Relaxed structures from a DFT study of the aqueous cleavage of the Ge-Si bond of GeH2(SiH3)-SiH3 (a cluster model of SiGe) by water (helped by NH3); 3 further explicit waters

They can include metastable forms and fragments. Learned potentials proposed many of the starting structures.

The reactants' complex (1 Ge, 19 H, 1 N, 4 O and 2 Si atoms, singlet), relaxed in B3LYP-D4 in a continuum of water:
27
pbc="F F F"
Si -2.492 2.114 0.774
Ge -0.189 1.56 1.096
Si 0.037 -0.163 2.74
O -1.513 -1.521 -0.772
N 3.133 -0.631 0.514
O 0.96 -0.15 -3.185
O -1.708 0.564 -2.542
O 1.198 -1.84 -0.945
H -2.667 3.095 -0.328
H -3.031 2.714 2.024
H -3.288 0.899 0.464
H 0.559 2.82 1.589
H 0.457 1.13 -0.234
H -0.57 -1.427 2.246
H 1.46 -0.42 3.08
H -0.675 0.241 3.982
H -1.797 -1.373 0.142
H -0.533 -1.647 -0.727
H 2.943 0.372 0.584
H 4.048 -0.727 0.069
H 3.233 -0.976 1.472
H 0.038 0.16 -3.057
H 1.095 -0.778 -2.44
H -1.733 -0.165 -1.873
H -2.365 0.315 -3.209
H 1.919 -1.415 -0.369
H 1.482 -2.754 -1.094

The products' complex (1 Ge, 19 H, 1 N, 4 O and 2 Si atoms, singlet), relaxed in B3LYP-D4 in a continuum of water:
27
pbc="F F F"
Si -1.858 -2.374 -0.883
Ge -0.403 -1.69 0.893
Si -2.633 1.876 -0.514
O 0.439 2.088 1.336
N 0.714 -0.258 -2.422
O 3.081 1.925 2.312
O 0.73 -0.392 0.268
O 3.315 -0.607 1.082
H -2.543 -1.197 -1.471
H -1.074 -3.058 -1.943
H -2.875 -3.313 -0.346
H 0.501 -2.832 1.407
H -1.13 -1.031 2.08
H -3.92 1.664 -1.222
H -1.514 1.646 -1.457
H -2.54 0.929 0.621
H 0.483 1.179 0.937
H -0.222 2.017 2.04
H 0.848 -1.158 -2.89
H 1.46 0.358 -2.751
H -0.164 0.131 -2.773
H 3.272 1.033 1.946
H 2.151 2.08 2.035
H -2.581 3.27 -0.008
H 0.731 -0.345 -0.751
H 3.363 -1.356 1.694
H 2.369 -0.585 0.78

An intermediate (1 Ge, 19 H, 1 N, 4 O and 2 Si atoms, singlet), relaxed in B3LYP-D4 in a continuum of water:
27
pbc="F F F"
Si 3.147 -1.625 1.55
Ge 1.482 -0.077 2.304
Si 1.662 -0.5 -1.946
O -1.298 1.693 -2.306
N -2.2 -0.767 0.944
O 0.341 0.305 0.916
O -3.149 -0.197 -1.636
O -0.749 2.679 0.218
H 4.103 -0.977 0.619
H 2.509 -2.79 0.89
H 3.899 -2.106 2.741
H 2.059 1.273 2.777
H 0.555 -0.655 3.391
H 0.928 0.108 -3.148
H 3.064 -0.073 -2.363
H 1.716 -1.927 -2.476
H -1.102 2.096 -1.424
H -0.498 1.181 -2.525
H -2.62 -0.573 0.001
H -2.76 -0.309 1.671
H -2.193 -1.776 1.119
H 0.763 0.044 0.021
H -1.213 -0.392 0.968
H -2.516 0.51 -1.927
H -4.026 0.213 -1.679
H -1.565 2.794 0.727
H -0.339 1.846 0.572
